Relaxed structures from a DFT study of one Ta atom on free-standing monolayer 1T-PtS2 with two S vacancies, one in each face and as close as they can be

They can include metastable forms and reference structures, such as a clean host or a free molecule. Learned potentials proposed many of the starting structures, and made any amorphous part.

A slab (Pt16S30Ta, net moment 3 μB), relaxed in r2SCAN+rVV10:
47
Lattice="14.0943 0 0 -7.0471 12.206 0 0 0 16" pbc="T T F"
S 0.801 2.5 6.743
S 4.508 2.611 6.678
S 11.294 2.601 6.704
S 7.894 8.491 6.704
S 0.852 8.637 6.735
S -4.488 11.661 6.742
S 7.896 2.526 6.796
S -0.925 5.58 6.766
S 2.615 5.58 6.761
S 6.129 5.587 6.796
S 9.657 5.583 6.793
S -2.684 8.626 6.766
S 4.405 8.66 6.768
S -0.913 11.692 6.761
S 2.648 11.703 6.769
Pt 2.607 1.512 7.952
Pt 6.136 1.515 8.026
Pt 9.65 1.518 8.04
Pt 13.124 1.487 8.001
Pt 0.838 4.556 7.993
Pt 4.374 4.568 8.026
Pt 7.893 4.565 8.029
Pt 11.414 4.574 8.037
Pt -0.91 7.619 8.001
Pt 2.618 7.629 7.996
Pt 6.133 7.61 8.039
Pt 9.662 7.609 8.037
Pt 7.844 10.633 7.999
Pt -2.689 10.665 7.993
Pt 0.862 10.67 7.996
Pt 4.377 10.672 8.052
Ta 0.797 0.467 9.221
S 4.336 0.493 9.244
S 2.588 3.519 9.244
S 0.851 6.599 9.242
S 2.596 9.643 9.237
S -0.912 9.654 9.242
S 7.894 0.474 9.284
S 11.436 0.471 9.264
S 6.129 3.546 9.277
S -0.895 3.647 9.322
S 9.655 3.551 9.286
S -2.65 6.615 9.29
S 4.351 6.611 9.284
S 7.896 6.597 9.286
S -4.343 9.619 9.322
S 6.12 9.68 9.263

A slab (Pt16S30Ta, net moment 3 μB), relaxed in r2SCAN+rVV10:
47
Lattice="14.0943 0 0 -7.0471 12.206 0 0 0 16" pbc="T T F"
S 4.579 2.646 6.657
S 11.31 2.598 6.69
S 7.903 8.5 6.692
S 0.89 8.654 6.742
S 0.83 2.467 6.817
S 7.94 2.537 6.789
S -0.888 5.588 6.758
S 2.641 5.598 6.78
S 6.165 5.612 6.789
S 9.694 5.6 6.784
S -2.654 8.647 6.758
S 4.443 8.701 6.81
S -4.498 11.694 6.818
S -0.882 11.698 6.78
S 2.708 11.707 6.81
Pt 6.183 1.532 8.024
Pt 2.686 1.553 8
Pt 0.866 4.564 8.01
Pt 4.416 4.592 8.024
Pt 7.93 4.581 8.019
Pt 11.444 4.578 8.02
Pt -0.879 7.632 7.994
Pt 2.653 7.648 8.011
Pt 9.684 7.625 8.021
Pt -2.663 10.678 8.01
Pt 0.9 10.683 8.011
Pt 9.681 1.527 8.057
Pt 13.136 1.503 8.117
Pt 6.161 7.624 8.058
Pt 7.868 10.629 8.12
Pt 4.447 10.707 8.116
S 0.876 6.612 9.241
S -0.885 9.663 9.242
Ta 0.904 0.526 9.306
S 4.404 0.511 9.266
S 7.926 0.486 9.301
S 11.429 0.505 9.341
S -0.897 3.581 9.266
S 2.642 3.562 9.265
S 6.171 3.565 9.266
S 9.686 3.57 9.281
S -2.619 6.627 9.281
S 4.382 6.625 9.302
S 7.932 6.606 9.282
S -4.396 9.642 9.267
S 6.149 9.649 9.343
S 2.625 9.655 9.264

A slab (Pt16S30Ta, net moment 3 μB), relaxed in r2SCAN+rVV10:
47
Lattice="14.0943 0 0 -7.0471 12.206 0 0 0 16" pbc="T T F"
S 11.246 2.746 6.515
Pt 6.207 11.942 6.732
S 0.845 2.471 6.842
S 4.564 2.643 6.787
S -0.891 5.645 6.82
S 9.677 5.645 6.843
S 7.912 8.582 6.81
S 0.871 8.697 6.842
S 7.917 2.575 6.861
S 2.611 5.583 6.859
S 6.158 5.636 6.857
S -2.646 8.693 6.861
S 4.423 8.733 6.883
S -4.463 11.739 6.934
S -0.881 11.743 6.874
S 2.684 11.745 6.855
Ta 12.862 1.856 7.892
Pt 2.595 1.525 8.105
Pt 6.16 1.56 8.131
Pt 9.739 1.584 8.078
Pt -2.653 4.626 8.067
Pt 0.849 4.582 8.087
Pt 4.391 4.599 8.106
Pt 7.913 4.622 8.1
Pt -4.417 7.679 8.103
Pt -0.879 7.672 8.097
Pt 2.646 7.654 8.07
Pt 6.165 7.684 8.12
Pt -2.65 10.72 8.117
Pt 0.902 10.728 8.096
Pt 4.425 10.732 8.146
Pt -6.143 10.758 8.196
S 4.368 0.562 9.342
S 7.977 0.56 9.345
S 2.607 3.549 9.328
S 9.689 3.609 9.334
S -2.638 6.626 9.335
S 0.891 6.624 9.314
S 2.635 9.669 9.35
S 11.509 0.544 9.44
S 6.158 3.612 9.357
S 4.382 6.653 9.354
S 7.918 6.652 9.351
S -4.4 9.694 9.358
S -0.858 9.7 9.354
S 6.192 9.743 9.374
S -0.918 3.667 9.485

A slab (Pt16S30Ta, net moment 3 μB), relaxed in r2SCAN+rVV10:
47
Lattice="14.0943 0 0 -7.0471 12.206 0 0 0 16" pbc="T T F"
Pt -0.961 2.027 6.364
S 1.254 2.63 6.637
S 11.017 2.687 6.659
S 4.547 2.578 6.994
S -0.891 5.557 6.966
S 2.675 5.609 7.015
S -2.683 8.64 7.036
S 0.886 8.638 7.004
S 2.739 11.665 7.044
S 7.923 2.473 7.116
S 6.19 5.592 7.07
S 9.704 5.591 7.087
S 7.9 8.577 7.054
S 4.454 8.679 7.104
S -4.588 11.678 7.07
S -0.912 11.695 7.061
Pt 0.912 4.527 8.16
Pt 11.452 4.513 8.219
Pt -0.888 7.607 8.235
Pt 2.539 1.484 8.251
Pt 6.147 1.497 8.348
Pt 9.718 1.501 8.267
Pt 4.412 4.557 8.288
Pt 7.935 4.553 8.313
Pt 2.655 7.627 8.273
Pt 9.671 7.63 8.318
Pt -2.727 10.678 8.266
Pt 0.901 10.668 8.257
Ta -0.288 1.148 8.432
Pt 6.177 7.628 8.356
Pt 4.519 10.678 8.355
Pt 7.72 10.827 8.392
S 4.272 0.498 9.528
S 11.687 0.548 9.468
S -0.773 3.372 9.463
S 2.62 3.524 9.472
S 9.728 3.52 9.522
S 0.861 6.538 9.461
S -2.603 6.554 9.516
S -0.901 9.65 9.484
S -4.463 9.695 9.534
S 2.63 9.656 9.513
S 7.99 0.46 9.563
S 6.161 3.55 9.565
S 4.384 6.595 9.561
S 7.936 6.58 9.575
S 6.165 9.667 9.635

A slab (Pt16S30Ta, net moment 3 μB), relaxed in r2SCAN+rVV10:
47
Lattice="14.0943 0 0 -7.0471 12.206 0 0 0 16" pbc="T T F"
Pt 3.357 1.238 6.334
S 4.869 2.829 6.707
S -4.596 11.336 6.686
S 0.724 2.502 7.033
S -0.914 5.596 7.1
S 2.603 5.595 7.082
S 9.677 5.612 7.139
S 7.845 8.637 7.117
S -2.679 8.657 7.071
S 0.864 8.662 7.077
S -0.902 11.731 7.057
S 7.978 2.538 7.177
S 11.431 2.517 7.162
S 6.136 5.663 7.184
S 4.423 8.703 7.164
S 2.691 11.72 7.167
Pt -2.743 10.714 8.229
Pt 6.168 1.569 8.305
Pt 0.835 4.534 8.302
Pt 4.382 4.566 8.294
Pt -0.918 7.644 8.319
Pt 2.619 7.64 8.338
Pt 9.642 7.681 8.349
Pt 0.86 10.698 8.332
Pt -6.305 10.927 8.326
Ta 2.132 1.098 8.39
Pt -0.763 1.327 8.431
Pt 9.716 1.526 8.442
Pt 7.922 4.605 8.387
Pt 11.448 4.559 8.375
Pt 6.146 7.682 8.446
Pt 4.428 10.715 8.462
S 4.265 0.56 9.524
S 2.56 3.365 9.47
S -4.474 9.749 9.522
S -0.977 9.723 9.526
S 7.875 0.493 9.634
S -0.881 3.502 9.577
S 6.129 3.568 9.579
S 9.684 3.583 9.649
S -2.665 6.64 9.589
S 0.842 6.597 9.562
S 4.326 6.571 9.628
S 7.925 6.646 9.64
S 2.596 9.661 9.588
S 6.22 9.815 9.63
S 11.542 0.496 9.666

A slab (Pt16S30Ta, net moment 3 μB), relaxed in r2SCAN+rVV10:
47
Lattice="14.0943 0 0 -7.0471 12.206 0 0 0 16" pbc="T T F"
S 7.909 8.501 6.349
S 0.837 2.561 6.417
S 4.504 2.579 6.41
S 2.666 5.563 6.441
S -2.66 8.642 6.404
S 0.893 8.661 6.42
S -4.602 11.738 6.403
S -0.886 11.698 6.433
S 8.047 2.48 6.543
S 6.223 5.542 6.474
S 9.761 5.493 6.497
S -0.869 5.582 6.498
S 4.499 8.715 6.472
S 2.764 11.691 6.548
S 11.645 2.307 6.612
Ta -0.531 1.029 7.58
Pt 2.549 1.51 7.636
Pt -2.742 10.705 7.604
Pt 7.66 10.832 7.633
Pt 6.17 1.507 7.708
Pt 4.427 4.548 7.711
Pt 2.684 7.649 7.657
Pt 6.206 7.607 7.716
Pt 9.679 7.625 7.657
Pt -0.884 7.658 7.68
Pt 0.901 10.683 7.685
Pt -2.557 4.548 7.813
Pt 7.982 4.53 7.755
Pt 0.907 4.617 7.75
Pt 4.542 10.665 7.823
Pt 9.766 1.449 7.87
S -4.522 9.724 8.814
S 4.297 0.519 8.855
S 2.649 3.513 8.947
S -2.652 6.64 8.923
S 4.41 6.607 8.947
S 7.962 6.591 8.948
S 0.928 6.651 8.908
S 2.646 9.645 8.926
S -0.939 9.707 8.881
S 7.903 0.479 8.984
S 6.181 3.534 8.971
S 6.239 9.623 8.993
S 9.757 3.528 9.052
S 11.249 0.219 9.401
S -0.754 4.035 9.357
Pt 12.853 1.85 9.651

A slab (Pt16S30Ta, net moment 3 μB), relaxed in r2SCAN+rVV10:
47
Lattice="14.0943 0 0 -7.0471 12.206 0 0 0 16" pbc="T T F"
S 11.375 2.587 6.515
S 0.822 2.466 6.559
S 6.123 5.552 6.649
S 0.84 8.637 6.645
S 7.899 8.617 6.645
S -4.487 11.672 6.629
S 4.404 2.51 6.653
S 7.912 2.499 6.689
S 2.573 5.535 6.657
S -0.924 5.578 6.667
S 9.674 5.557 6.667
S -2.673 8.634 6.653
S 4.377 8.663 6.66
S -0.905 11.696 6.65
S 2.669 11.682 6.674
Pt 7.849 10.659 7.807
Pt 2.587 1.492 7.855
Pt 6.143 1.494 7.934
Pt 9.702 1.515 7.916
Pt 0.804 4.521 7.923
Pt 4.352 4.541 7.906
Pt 7.889 4.556 7.906
Pt 11.414 4.569 7.934
Pt -0.912 7.622 7.902
Pt 2.616 7.609 7.87
Pt 6.135 7.614 7.886
Pt 9.652 7.624 7.901
Pt -2.69 10.667 7.883
Pt 0.869 10.661 7.897
Pt 4.43 10.681 7.896
Ta -0.993 1.953 8.108
S 4.319 0.495 9.12
S 7.954 0.489 9.145
S 2.579 3.506 9.147
S 0.859 6.594 9.139
S 4.365 6.593 9.127
S 7.888 6.597 9.142
S -0.912 9.649 9.146
S 6.159 9.694 9.068
S 11.533 0.462 9.161
S 6.126 3.553 9.161
S 9.651 3.552 9.182
S -2.681 6.606 9.159
S 2.475 9.531 9.216
S -4.34 9.602 9.195
Pt 0.648 0.556 9.27
S -0.955 3.796 9.485
